Relaxed structures from a DFT study of Ge on B's site at the coherent twin boundary on (111) in BAs (F-43m); a rotation twin

They can include metastable forms, forms that only their symmetry keeps from distorting, and reference structures, such as a clean host or a free molecule. Many lattices were held, and may come from another functional. Learned potentials proposed many of the starting structures, and made any amorphous part.

A periodic cell with the fault and a point defect at one site (144 As, 143 B and 1 Ge atoms, charge +1), relaxed in r2SCAN:
288
Lattice="10.1538 -5.8623 0 0 11.7246 0 0 0 33.2042" pbc="T T T"
As 5.07 -2.927 2.03
As 8.46 -2.93 2.035
As 0 0 2.04
As 3.386 0.001 2.035
As 6.769 0 2.039
As 1.694 2.932 2.035
As 5.084 2.935 2.03
As 8.462 2.929 2.035
As 0 5.854 2.029
As 3.385 5.862 2.039
As 6.768 5.863 2.035
As 1.692 8.792 2.035
B 6.759 -3.902 2.711
B 1.693 -0.977 2.728
B 5.076 -0.976 2.729
B 8.461 -0.979 2.729
B 0 1.955 2.728
B 3.395 1.96 2.711
B 6.771 1.954 2.729
B 1.693 4.884 2.729
B 5.078 4.887 2.729
B 8.461 4.885 2.728
B 0 7.805 2.711
B 3.383 7.817 2.729
As 6.746 -3.895 4.773
As 1.699 -0.981 4.801
As 5.076 -0.974 4.802
As 8.459 -0.98 4.802
As 0 1.962 4.801
As 3.407 1.967 4.773
As 6.773 1.953 4.801
As 1.694 4.882 4.802
As 5.078 4.889 4.802
As 8.454 4.881 4.801
As 0 7.79 4.773
As 3.381 7.816 4.802
B 8.436 -4.87 5.449
B 1.718 0.992 5.449
B 0 9.741 5.449
B 3.388 -1.956 5.499
B 6.765 -1.949 5.496
B 5.083 0.979 5.496
B 8.46 0.971 5.496
B 0 3.912 5.499
B 3.389 3.913 5.496
B 6.766 3.907 5.499
B 1.694 6.833 5.496
B 5.071 6.841 5.496
As 8.265 -4.772 7.496
As 1.888 1.09 7.496
As 0 9.544 7.496
As 3.385 -1.954 7.571
As 6.744 -1.929 7.573
As 8.451 0.942 7.573
As 5.112 0.986 7.573
As 0 3.908 7.571
As 3.409 3.934 7.573
As 6.769 3.908 7.571
As 1.702 6.805 7.573
As 5.042 6.848 7.573
B 5.071 -2.928 8.276
B 8.432 -2.881 8.277
Ge 0 0 8.284
B 3.443 0.001 8.277
B 6.769 0 8.278
B 5.083 2.935 8.276
B 8.433 2.881 8.277
B 1.722 2.981 8.277
B 0 5.856 8.276
B 3.385 5.862 8.278
B 6.711 5.863 8.277
B 1.721 8.743 8.277
As 5.076 -2.93 10.371
As 8.456 -2.925 10.376
As 3.392 0.001 10.376
As 6.769 0 10.374
As 1.697 2.937 10.376
As 5.078 2.932 10.371
As 8.459 2.924 10.376
As 0 5.861 10.371
As 3.384 5.862 10.374
As 6.761 5.864 10.376
As 1.695 8.786 10.376
As 0 0 10.618
B 8.427 -4.865 11.117
B 3.385 -1.955 11.069
B 6.764 -1.953 11.074
B 1.727 0.997 11.117
B 5.08 0.98 11.074
B 8.462 0.973 11.074
B 0 3.91 11.069
B 3.389 3.91 11.074
B 6.768 3.908 11.069
B 1.691 6.835 11.074
B 5.073 6.843 11.074
B 0 9.731 11.117
As 3.385 -1.954 13.142
As 6.766 -1.952 13.145
As 5.08 0.979 13.145
As 8.462 0.974 13.145
As 0 3.909 13.142
As 3.388 3.91 13.145
As 6.769 3.908 13.142
As 1.692 6.836 13.145
As 5.074 6.841 13.145
As 8.442 -4.874 13.179
As 1.711 0.988 13.179
As 0 9.749 13.179
B 1.696 -0.979 13.84
B 5.075 -0.975 13.832
B 8.46 -0.979 13.832
B 0 1.959 13.84
B 6.771 1.954 13.832
B 1.693 4.883 13.832
B 5.078 4.887 13.832
B 8.457 4.883 13.84
B 3.382 7.817 13.832
B 6.754 -3.9 13.851
B 3.399 1.963 13.851
B 0 7.8 13.851
As 6.763 -3.904 15.917
As 1.694 -0.978 15.912
As 5.076 -0.976 15.906
As 8.461 -0.978 15.906
As 0 1.957 15.912
As 3.391 1.958 15.917
As 6.77 1.955 15.906
As 1.692 4.885 15.906
As 5.077 4.886 15.906
As 8.459 4.885 15.912
As 0 7.81 15.917
As 3.383 7.817 15.906
B 5.072 -2.928 16.599
B 8.459 -2.93 16.597
B -0.001 0 16.595
B 3.386 0.001 16.597
B 6.769 0 16.593
B 1.693 2.933 16.597
B 5.081 2.934 16.599
B 8.461 2.929 16.597
B -0.001 5.858 16.599
B 3.384 5.863 16.593
B 6.767 5.864 16.597
B 1.692 8.792 16.597
As 5.074 -2.929 18.669
As 8.461 -2.93 18.668
As 0 0.001 18.667
As 3.385 0 18.668
As 6.769 0.001 18.665
As 1.692 2.932 18.668
As 5.079 2.933 18.669
As 8.461 2.931 18.668
As 0 5.86 18.669
As 3.384 5.863 18.665
As 6.768 5.863 18.668
As 1.692 8.793 18.668
B 8.461 -4.885 19.354
B 3.383 -1.953 19.356
B 6.768 -1.953 19.354
B 1.692 0.978 19.354
B 5.077 0.978 19.354
B 8.461 0.977 19.354
B -0.001 3.908 19.356
B 3.385 3.909 19.354
B 6.769 3.909 19.356
B 1.692 6.839 19.354
B 5.075 6.84 19.354
B -0.001 9.771 19.354
As 8.461 -4.885 21.425
As 3.384 -1.953 21.426
As 6.769 -1.953 21.425
As 1.692 0.977 21.425
As 5.077 0.978 21.425
As 8.461 0.977 21.425
As 0 3.908 21.426
As 3.384 3.909 21.425
As 6.769 3.909 21.426
As 1.692 6.839 21.425
As 5.076 6.84 21.425
As 0 9.771 21.425
B 6.768 -3.908 22.112
B 1.692 -0.977 22.113
B 5.076 -0.977 22.113
B 8.461 -0.977 22.113
B -0.001 1.954 22.113
B 3.384 1.955 22.112
B 6.769 1.954 22.113
B 1.692 4.886 22.113
B 5.076 4.886 22.113
B 8.461 4.886 22.113
B -0.001 7.817 22.112
B 3.384 7.817 22.113
As 6.769 -3.908 24.181
As 1.692 -0.977 24.182
As 5.077 -0.977 24.182
As 8.461 -0.977 24.182
As 0 1.954 24.182
As 3.384 1.955 24.181
As 6.769 1.955 24.182
As 1.692 4.886 24.182
As 5.077 4.886 24.182
As 8.461 4.886 24.182
As 0 7.817 24.181
As 3.384 7.817 24.182
B 5.077 -2.931 24.871
B 8.461 -2.931 24.871
B 0 0 24.871
B 3.384 0.001 24.871
B 6.769 0 24.871
B 1.692 2.931 24.871
B 5.076 2.931 24.871
B 8.461 2.931 24.871
B 0 5.863 24.871
B 3.384 5.863 24.871
B 6.769 5.863 24.871
B 1.692 8.794 24.871
As 5.077 -2.931 26.962
As 8.461 -2.931 26.962
As 0 0 26.962
As 3.384 0 26.962
As 6.769 0 26.962
As 1.692 2.931 26.962
As 5.077 2.931 26.962
As 8.461 2.931 26.962
As 0 5.863 26.962
As 3.384 5.863 26.962
As 6.769 5.863 26.962
As 1.692 8.794 26.962
B 6.769 -3.908 27.656
B 1.692 -0.977 27.655
B 5.077 -0.977 27.656
B 8.461 -0.977 27.656
B 0 1.954 27.655
B 3.384 1.954 27.656
B 6.769 1.954 27.656
B 1.692 4.886 27.656
B 5.077 4.886 27.656
B 8.462 4.886 27.655
B 0 7.817 27.656
B 3.385 7.817 27.656
As 6.769 -3.908 29.723
As 1.692 -0.977 29.722
As 5.077 -0.977 29.722
As 8.461 -0.977 29.722
As 0 1.954 29.722
As 3.384 1.954 29.723
As 6.769 1.954 29.722
As 1.692 4.885 29.722
As 5.077 4.886 29.722
As 8.462 4.886 29.722
As 0 7.817 29.723
As 3.384 7.816 29.722
B 8.462 -4.885 30.411
B 3.384 -1.953 30.409
B 6.769 -1.954 30.411
B 1.692 0.977 30.411
B 5.077 0.977 30.411
B 8.461 0.977 30.411
B 0 3.907 30.409
B 3.385 3.909 30.411
B 6.77 3.909 30.409
B 1.692 6.839 30.411
B 5.077 6.839 30.411
B 0 9.771 30.411
As 8.462 -4.885 32.482
As 3.383 -1.953 32.477
As 6.768 -1.954 32.481
As 1.692 0.977 32.482
As 5.077 0.977 32.481
As 8.461 0.976 32.481
As 0 3.906 32.477
As 3.385 3.909 32.481
As 6.771 3.909 32.477
As 1.692 6.839 32.481
As 5.076 6.84 32.481
As 0 9.771 32.482
B 5.074 -2.929 33.166
B 8.462 -2.931 33.169
B 0 0 33.173
B 3.385 0 33.169
B 6.769 0 33.172
B 1.692 2.931 33.169
B 5.08 2.933 33.166
B 8.461 2.931 33.169
B 0 5.858 33.166
B 3.385 5.862 33.172
B 6.769 5.862 33.169
B 1.693 8.794 33.169

A periodic cell with the fault and a point defect at one site (144 As, 143 B and 1 Ge atoms, charge +1), relaxed in r2SCAN:
288
Lattice="10.1538 -5.8623 0 0 11.7246 0 0 0 33.2042" pbc="T T T"
As 5.076 -2.931 2.038
As 8.461 -2.932 2.041
As 0 -0.001 2.041
As 3.385 -0.001 2.041
As 6.768 0 2.038
As 1.692 2.931 2.041
As 5.077 2.931 2.041
As 8.462 2.931 2.038
As 0 5.861 2.038
As 3.385 5.861 2.038
As 6.77 5.862 2.038
As 1.692 8.793 2.041
B 6.768 -3.908 2.727
B 1.693 -0.976 2.732
B 5.078 -0.978 2.729
B 8.46 -0.977 2.727
B 0.001 1.953 2.732
B 3.384 1.953 2.732
B 6.771 1.955 2.727
B 1.692 4.885 2.728
B 5.079 4.886 2.727
B 8.461 4.884 2.729
B 0 7.814 2.727
B 3.385 7.814 2.727
As 6.766 -3.907 4.796
As 5.079 -0.978 4.798
As 8.458 -0.976 4.796
As -0.001 1.954 4.803
As 3.386 1.954 4.803
As 6.774 1.956 4.796
As 1.693 4.886 4.798
As 5.081 4.887 4.796
As 8.461 4.884 4.798
As 0.001 7.811 4.795
As 3.385 7.811 4.796
As 1.693 10.745 4.803
B 6.77 -1.955 5.492
B 10.15 -1.95 5.482
B 1.693 0.976 5.501
B 5.085 0.978 5.482
B 8.462 0.976 5.489
B 3.391 3.913 5.482
B 6.77 3.908 5.492
B 1.693 6.838 5.492
B 5.078 6.839 5.49
B 8.455 6.841 5.482
B -0.001 9.763 5.482
B 3.388 9.763 5.482
As 10.143 -1.942 7.546
As 5.095 0.98 7.546
As 3.397 3.92 7.546
As 10.15 3.891 7.546
As 8.445 6.842 7.546
As 3.391 9.753 7.546
As 6.771 -1.955 7.565
As 1.693 0.976 7.58
As 8.462 0.976 7.56
As 6.769 3.907 7.565
As 1.693 6.84 7.564
As 5.078 6.839 7.56
B 3.415 -0.017 8.211
B 1.693 2.964 8.212
B 10.126 5.845 8.211
B 8.464 -2.933 8.256
B 6.778 -0.002 8.261
B 10.152 0.006 8.261
B 5.076 2.93 8.256
B 8.458 2.925 8.261
B 3.388 5.869 8.261
B 6.763 5.86 8.261
B 1.694 8.795 8.255
B 5.083 8.787 8.261
As 3.583 -0.114 10.28
As 1.694 3.159 10.28
As 9.957 5.748 10.28
As 8.462 -2.931 10.352
As 6.805 -0.006 10.361
As 10.143 0.033 10.361
As 5.078 2.931 10.352
As 8.44 2.903 10.361
As 3.398 5.896 10.361
As 6.735 5.856 10.361
As 1.693 8.793 10.352
As 5.101 8.766 10.361
B 6.775 -1.957 11.064
B 10.123 -1.906 11.067
Ge 1.693 0.976 11.069
B 5.136 0.98 11.067
B 8.462 0.976 11.072
B 6.765 3.905 11.064
B 10.128 3.857 11.067
B 3.417 3.957 11.067
B 1.693 6.846 11.064
B 5.078 6.839 11.072
B 8.404 6.842 11.067
B 3.412 9.719 11.067
As 3.393 -1.958 13.143
As 6.774 -1.956 13.136
As 5.085 0.972 13.143
As 8.462 0.977 13.142
As 0.001 3.918 13.143
As 3.384 3.918 13.143
As 6.766 3.906 13.136
As 10.146 3.904 13.142
As 1.693 6.844 13.136
As 5.077 6.84 13.142
As 8.454 6.834 13.143
As 1.692 0.977 13.385
B 6.767 -3.907 13.834
B 5.082 -0.98 13.833
B 8.46 -0.976 13.834
B 6.771 1.956 13.834
B 1.692 4.892 13.833
B 5.079 4.887 13.834
B 8.456 4.882 13.833
B 0 7.814 13.834
B 3.385 7.815 13.834
B 10.118 -3.887 13.878
B 3.42 1.975 13.878
B 1.693 10.706 13.877
As 6.767 -3.906 15.909
As 10.134 -3.896 15.942
As 5.079 -0.978 15.907
As 8.459 -0.975 15.909
As 3.404 1.966 15.943
As 6.771 1.956 15.909
As 1.692 4.889 15.907
As 5.079 4.887 15.909
As 8.459 4.885 15.907
As 0 7.815 15.909
As 3.385 7.815 15.909
As 1.692 10.726 15.942
B 5.075 -2.931 16.597
B 8.447 -2.922 16.615
B 3.389 -0.002 16.604
B 6.768 0.002 16.597
B 10.152 0 16.597
B 1.691 2.937 16.604
B 5.091 2.94 16.615
B 8.462 2.931 16.597
B 3.385 5.862 16.597
B 6.769 5.865 16.597
B 10.149 5.86 16.604
B 1.692 8.778 16.615
As 5.075 -2.93 18.67
As 8.454 -2.927 18.681
As 3.386 0 18.675
As 6.768 0.001 18.67
As 10.153 0 18.67
As 1.691 2.934 18.675
As 5.082 2.936 18.681
As 8.461 2.932 18.67
As 3.384 5.863 18.67
As 6.769 5.864 18.67
As 10.151 5.862 18.675
As 1.691 8.787 18.681
B 8.458 -4.884 19.361
B 6.763 -1.951 19.363
B 10.151 -1.952 19.361
B 1.691 0.978 19.358
B 5.077 0.979 19.361
B 8.46 0.978 19.357
B 3.385 3.91 19.361
B 6.772 3.912 19.363
B 10.152 3.907 19.361
B 1.691 6.835 19.363
B 5.076 6.84 19.357
B 3.383 9.769 19.361
As 8.46 -4.884 21.431
As 3.384 -1.954 21.431
As 6.766 -1.952 21.433
As 10.152 -1.953 21.431
As 1.691 0.978 21.43
As 5.076 0.978 21.432
As 8.46 0.978 21.429
As 3.384 3.91 21.431
As 6.77 3.91 21.433
As 10.152 3.909 21.431
As 1.691 6.838 21.432
As 5.076 6.84 21.429
B 6.767 -3.907 22.117
B 10.152 -3.907 22.117
B 1.691 -0.976 22.117
B 5.074 -0.976 22.12
B 8.459 -0.976 22.117
B 3.383 1.955 22.117
B 6.768 1.955 22.117
B 10.152 1.954 22.117
B 1.691 4.885 22.12
B 5.076 4.887 22.118
B 8.461 4.886 22.12
B 3.383 7.816 22.117
As 6.768 -3.908 24.187
As 1.691 -0.976 24.186
As 5.075 -0.976 24.188
As 8.46 -0.976 24.187
As -0.001 1.955 24.186
As 3.383 1.955 24.186
As 6.768 1.955 24.187
As 10.152 1.955 24.186
As 1.691 4.886 24.188
As 5.076 4.886 24.187
As 8.461 4.886 24.188
As 3.384 7.817 24.187
B 10.153 -5.862 24.876
B 5.076 -2.931 24.876
B 8.46 -2.931 24.875
B 3.383 0.001 24.876
B 6.768 0.001 24.876
B 10.152 0.001 24.876
B 1.691 2.932 24.876
B 5.076 2.932 24.875
B 8.46 2.932 24.876
B 3.383 5.863 24.876
B 6.768 5.863 24.876
B 1.691 8.794 24.875
As 10.152 -5.862 26.967
As 5.075 -2.931 26.967
As 8.46 -2.931 26.967
As 3.383 0 26.967
As 6.768 0 26.967
As 10.152 0 26.967
As 1.691 2.931 26.967
As 5.075 2.931 26.967
As 8.46 2.931 26.967
As 3.383 5.863 26.967
As 6.767 5.862 26.967
As 1.691 8.794 26.966
B 6.768 -3.908 27.66
B 10.152 -3.908 27.66
B 1.691 -0.977 27.66
B 5.076 -0.977 27.66
B 8.46 -0.977 27.66
B 3.383 1.954 27.661
B 6.768 1.954 27.66
B 10.153 1.955 27.66
B 1.691 4.886 27.66
B 5.075 4.885 27.66
B 8.46 4.886 27.66
B 3.383 7.817 27.66
As 6.768 -3.908 29.727
As 10.153 -3.908 29.727
As 1.691 -0.977 29.727
As 5.076 -0.977 29.727
As 8.46 -0.977 29.727
As 3.383 1.954 29.727
As 6.768 1.954 29.727
As 10.153 1.954 29.727
As 1.691 4.885 29.727
As 5.076 4.885 29.727
As 8.46 4.885 29.727
As 3.383 7.816 29.727
B 8.461 -4.885 30.415
B 3.384 -1.954 30.415
B 6.769 -1.954 30.415
B 1.691 0.977 30.415
B 5.076 0.977 30.415
B 8.46 0.977 30.415
B -0.001 3.908 30.415
B 3.383 3.908 30.415
B 6.768 3.908 30.415
B 1.691 6.84 30.415
B 5.076 6.839 30.415
B -0.001 9.771 30.415
As 8.461 -4.885 32.485
As 3.383 -1.954 32.485
As 6.769 -1.955 32.485
As 1.691 0.977 32.486
As 5.076 0.977 32.485
As 8.461 0.977 32.484
As -0.001 3.907 32.485
As 3.384 3.907 32.485
As 6.768 3.908 32.485
As 1.691 6.839 32.485
As 5.076 6.839 32.484
As -0.001 9.77 32.485
B 5.076 -2.931 33.173
B 8.462 -2.932 33.175
B -0.001 0 33.175
B 3.384 0 33.175
B 6.768 0 33.173
B 1.692 2.931 33.175
B 5.076 2.93 33.175
B 8.461 2.931 33.173
B -0.001 5.862 33.173
B 3.384 5.862 33.173
B 6.769 5.862 33.173
B 1.692 8.794 33.175

A periodic cell with the fault and a point defect at one site (144 As, 143 B and 1 Ge atoms, charge +1), relaxed in r2SCAN:
288
Lattice="10.1538 -5.8623 0 0 11.7246 0 0 0 33.2042" pbc="T T T"
As 8.438 -2.918 2.009
As 3.392 -0.005 2.037
As 6.768 0.003 2.038
As 10.151 -0.003 2.038
As 1.692 2.939 2.037
As 5.1 2.944 2.009
As 8.465 2.93 2.038
As 3.387 5.859 2.038
As 6.77 5.865 2.038
As 10.146 5.857 2.037
As 1.692 8.766 2.009
As 5.073 8.792 2.038
B 10.127 -3.893 2.684
B 5.08 -0.979 2.735
B 8.457 -0.973 2.733
B 10.152 1.948 2.733
B 3.412 1.969 2.684
B 6.775 1.955 2.733
B 1.692 4.889 2.735
B 5.081 4.89 2.733
B 8.458 4.883 2.735
B 3.386 7.81 2.733
B 6.763 7.818 2.733
B 1.692 10.716 2.684
As 9.958 -3.796 4.732
As 3.58 2.067 4.732
As 1.692 10.521 4.732
As 5.078 -0.978 4.808
As 8.438 -0.953 4.811
As 10.144 1.921 4.812
As 6.802 1.961 4.812
As 1.692 4.887 4.808
As 5.101 4.91 4.812
As 8.459 4.884 4.808
As 3.394 7.783 4.812
As 6.736 7.824 4.812
B 6.764 -1.951 5.514
B 10.128 -1.904 5.514
Ge 1.692 0.977 5.513
B 5.134 0.974 5.515
B 8.461 0.977 5.514
B 6.774 3.911 5.514
B 10.123 3.86 5.515
B 3.411 3.959 5.515
B 1.692 6.834 5.514
B 5.077 6.839 5.514
B 8.404 6.837 5.515
B 3.415 9.722 5.515
As 8.455 -4.88 7.592
As 6.765 -1.952 7.587
As 10.145 -1.952 7.592
As 5.083 0.982 7.592
As 8.461 0.977 7.587
As 3.393 3.911 7.592
As 6.773 3.91 7.587
As 1.692 6.835 7.587
As 5.076 6.839 7.587
As 0.001 9.762 7.592
As 3.383 9.762 7.592
As 1.692 0.977 7.827
B 8.456 -2.928 8.286
B 3.418 -0.02 8.328
B 6.771 0 8.284
B 10.152 0.002 8.284
B 5.082 2.934 8.286
B 8.46 2.929 8.284
B 1.692 2.97 8.328
B 10.12 5.843 8.328
B 3.386 5.864 8.284
B 6.767 5.862 8.284
B 1.692 8.787 8.286
B 5.078 8.791 8.284
As 5.079 -2.933 10.38
As 8.461 -2.931 10.382
As 3.403 -0.011 10.414
As 6.772 -0.001 10.38
As 5.077 2.931 10.382
As 8.459 2.929 10.38
As 1.692 2.952 10.414
As -0.001 5.865 10.38
As 3.385 5.865 10.38
As 6.766 5.862 10.38
As 10.135 5.852 10.414
As 1.692 8.793 10.382
B 6.769 -1.954 11.074
B 10.146 -1.947 11.086
B 1.692 0.977 11.08
B 5.087 0.979 11.086
B 8.461 0.977 11.073
B 3.392 3.916 11.086
B 6.769 3.908 11.074
B 10.15 3.897 11.086
B 1.692 6.839 11.074
B 5.077 6.839 11.073
B 8.45 6.842 11.086
B 3.387 9.76 11.086
As 6.768 -1.954 13.144
As 1.692 0.977 13.149
As 8.461 0.977 13.144
As 6.77 3.909 13.144
As 1.692 6.838 13.144
As 5.077 6.839 13.143
As 8.457 -4.883 13.151
As 10.149 -1.951 13.151
As 5.082 0.979 13.151
As 3.389 3.911 13.151
As -0.001 9.765 13.151
As 3.385 9.765 13.151
B 6.766 -3.907 13.835
B 10.152 -3.907 13.833
B 5.077 -0.977 13.833
B 8.458 -0.975 13.835
B 3.386 1.955 13.833
B 6.772 1.956 13.835
B 1.692 4.885 13.833
B 5.08 4.887 13.835
B 8.461 4.885 13.833
B 0 7.812 13.835
B 3.384 7.812 13.835
B 1.692 10.745 13.833
As 6.768 -3.907 15.905
As 1.692 -0.978 15.904
As 5.077 -0.977 15.904
As 8.46 -0.976 15.905
As 0 1.954 15.904
As 3.385 1.954 15.904
As 6.771 1.955 15.905
As 1.692 4.885 15.904
As 5.079 4.886 15.905
As 8.461 4.885 15.904
As 0 7.814 15.905
As 3.384 7.814 15.905
B 5.076 -2.931 16.592
B 8.461 -2.931 16.591
B 0 0 16.591
B 3.384 0 16.591
B 6.768 0.001 16.592
B 1.692 2.931 16.591
B 5.077 2.931 16.591
B 8.462 2.931 16.592
B -0.001 5.861 16.592
B 3.385 5.861 16.592
B 6.77 5.863 16.592
B 1.692 8.792 16.591
As 5.077 -2.931 18.663
As 8.462 -2.931 18.661
As 0 0 18.661
As 3.385 0 18.661
As 6.769 0 18.663
As 1.692 2.931 18.661
As 5.077 2.931 18.661
As 8.462 2.931 18.663
As 0 5.862 18.662
As 3.385 5.862 18.662
As 6.769 5.862 18.662
As 1.692 8.793 18.661
B 8.462 -4.885 19.349
B 3.384 -1.954 19.349
B 6.769 -1.954 19.349
B 1.692 0.977 19.349
B 5.077 0.977 19.349
B 8.461 0.977 19.35
B 0 3.908 19.349
B 3.385 3.908 19.349
B 6.769 3.908 19.349
B 1.692 6.839 19.349
B 5.077 6.839 19.35
B 0 9.77 19.349
As 8.462 -4.886 21.42
As 3.385 -1.954 21.42
As 6.769 -1.954 21.42
As 1.692 0.977 21.42
As 5.077 0.977 21.42
As 8.462 0.977 21.42
As 0 3.908 21.42
As 3.385 3.908 21.42
As 6.769 3.908 21.42
As 1.692 6.839 21.419
As 5.077 6.839 21.42
As 0 9.77 21.42
B 6.769 -3.908 22.107
B 1.692 -0.977 22.107
B 5.077 -0.977 22.107
B 8.461 -0.977 22.107
B 0 1.954 22.107
B 3.385 1.954 22.107
B 6.769 1.954 22.107
B 1.692 4.885 22.107
B 5.077 4.885 22.107
B 8.461 4.885 22.107
B 0 7.816 22.107
B 3.384 7.816 22.107
As 6.77 -3.908 24.176
As 1.692 -0.978 24.176
As 5.077 -0.977 24.176
As 8.462 -0.977 24.176
As 0 1.954 24.176
As 3.385 1.954 24.176
As 6.769 1.954 24.176
As 1.692 4.885 24.176
As 5.077 4.885 24.176
As 8.462 4.885 24.176
As 0 7.816 24.176
As 3.385 7.816 24.176
B 5.077 -2.932 24.865
B 8.461 -2.931 24.867
B 0 0 24.865
B 3.384 0 24.865
B 6.769 0 24.865
B 1.692 2.931 24.865
B 5.077 2.931 24.867
B 8.462 2.931 24.865
B 0 5.862 24.865
B 3.385 5.862 24.865
B 6.769 5.862 24.865
B 1.692 8.793 24.867
As 5.077 -2.932 26.957
As 8.462 -2.932 26.958
As 0.001 0 26.956
As 3.384 0 26.956
As 6.769 0 26.957
As 1.692 2.93 26.956
As 5.077 2.931 26.958
As 8.462 2.931 26.957
As 0 5.862 26.957
As 3.385 5.862 26.957
As 6.769 5.862 26.957
As 1.692 8.793 26.958
B 5.076 -0.977 27.649
B 1.693 4.884 27.649
B 8.463 4.886 27.649
B 6.769 -3.909 27.652
B 1.692 -0.977 27.652
B 8.462 -0.977 27.652
B 0 1.954 27.652
B 3.384 1.954 27.652
B 6.77 1.954 27.652
B 5.077 4.885 27.652
B 0 7.816 27.652
B 3.385 7.816 27.652
As 6.769 -3.908 29.718
As 1.692 -0.977 29.719
As 5.075 -0.976 29.714
As 8.461 -0.977 29.718
As 0 1.954 29.719
As 3.384 1.954 29.719
As 6.77 1.954 29.718
As 1.692 4.883 29.714
As 5.077 4.885 29.718
As 8.463 4.886 29.714
As 0 7.815 29.718
As 3.385 7.815 29.718
B 8.462 -4.886 30.406
B 3.385 -1.954 30.406
B 6.766 -1.952 30.403
B 1.692 0.977 30.409
B 5.077 0.976 30.406
B 8.462 0.977 30.409
B 0 3.908 30.406
B 3.384 3.908 30.406
B 6.773 3.91 30.403
B 1.692 6.835 30.402
B 5.077 6.839 30.408
B 0 9.771 30.406
As 8.46 -4.885 32.476
As 6.761 -1.95 32.47
As 10.152 -1.953 32.476
As 1.692 0.977 32.481
As 5.079 0.978 32.476
As 8.461 0.977 32.479
As 3.386 3.909 32.476
As 6.777 3.912 32.47
As 1.692 6.83 32.47
As 5.077 6.839 32.479
As 0 9.768 32.476
As 3.384 9.768 32.476
B 8.451 -2.925 33.151
B 3.386 -0.001 33.168
B 6.768 0.001 33.17
B 1.692 2.932 33.169
B 5.088 2.937 33.151
B 8.463 2.931 33.17
B -0.001 5.861 33.17
B 3.385 5.861 33.17
B 6.77 5.863 33.17
B 1.692 8.781 33.151
B 5.075 8.793 33.17
B -0.001 11.724 33.169
